Relaxed crystal structures

TaWC2 (P63/mmc), relaxed in r2SCAN:
{"group": "P6_3/mmc", "cell": {"a": 3.02, "c": 22.064}, "sites": [["Ta", "4f", "1/3", "2/3", 0.0574], ["W", "4f", "1/3", "2/3", 0.1863], ["C", "2a", 0, 0, 0], ["C", "4f", "2/3", "1/3", 0.1252], ["C", "2d", "2/3", "1/3", 0.25]]}

VWC2 (P63/mmc), relaxed in PBE:
{"group": "P6_3/mmc", "cell": {"a": 2.926, "c": 21.237}, "sites": [["V", "4f", "1/3", "2/3", 0.0533], ["W", "4f", "1/3", "2/3", 0.1826], ["C", "2a", 0, 0, 0], ["C", "4f", "2/3", "1/3", 0.1181], ["C", "2d", "2/3", "1/3", 0.25]]}

VWC2 (P-6m2), relaxed in r2SCAN:
{"group": "P-6m2", "cell": {"a": 2.915, "c": 21.17}, "sites": [["V", "2i", "2/3", "1/3", 0.0626], ["V", "2h", "1/3", "2/3", 0.1695], ["W", "2h", "1/3", "2/3", 0.2987], ["W", "2h", "1/3", "2/3", 0.433], ["C", "1c", "1/3", "2/3", 0], ["C", "2g", 0, 0, 0.1165], ["C", "2i", "2/3", "1/3", 0.2343], ["C", "2i", "2/3", "1/3", 0.3663], ["C", "1f", "2/3", "1/3", 0.5]]}

VWC2 (R3m), relaxed in r2SCAN:
{"group": "R3m", "cell": {"a": 2.927, "c": 31.347}, "sites": [["V", "3a", 0, 0, 0], ["V", "3a", 0, 0, 0.4059], ["W", "3a", 0, 0, 0.4932], ["W", "3a", 0, 0, 0.5836], ["C", "3a", 0, 0, 0.7033], ["C", "3a", 0, 0, 0.1162], ["C", "3a", 0, 0, 0.2048], ["C", "3a", 0, 0, 0.2924]]}
